Relaxed crystal structures

YCu2O4 (C2/c), relaxed in r2SCAN+U+rVV10:
{"group": "C2/c", "cell": {"a": 7.774, "b": 9.551, "c": 5.581, "beta": 133.33}, "sites": [["Y", "4e", 0, 0.3753, 0.25], ["Cu", "4a", 0, 0, 0], ["Cu", "4c", 0.25, 0.25, 0], ["O", "8f", 0.1546, 0.1794, 0.1984], ["O", "8f", 0.2098, 0.4256, 0.0958]]}

CuCrO4 (Pnma), relaxed in r2SCAN+U+rVV10:
{"group": "Pnma", "cell": {"a": 8.912, "b": 6.436, "c": 4.979}, "sites": [["Cu", "4a", 0, 0, 0], ["Cr", "4c", 0.1884, 0.25, 0.4596], ["O", "4c", 0.1389, 0.25, 0.7724], ["O", "4c", 0.3805, 0.25, 0.4214], ["O", "8d", 0.121, 0.0434, 0.3158]]}

CuCrO4 (P21/m), relaxed in r2SCAN+U+rVV10:
{"group": "P2_1/m", "cell": {"a": 4.763, "b": 6.295, "c": 5.014, "beta": 110.67}, "sites": [["Cu", "2a", 0, 0, 0], ["Cr", "2e", 0.3753, 0.25, 0.665], ["O", "2e", 0.2858, 0.25, 0.3209], ["O", "2e", 0.7601, 0.25, 0.8293], ["O", "4f", 0.2383, 0.0392, 0.7594]]}
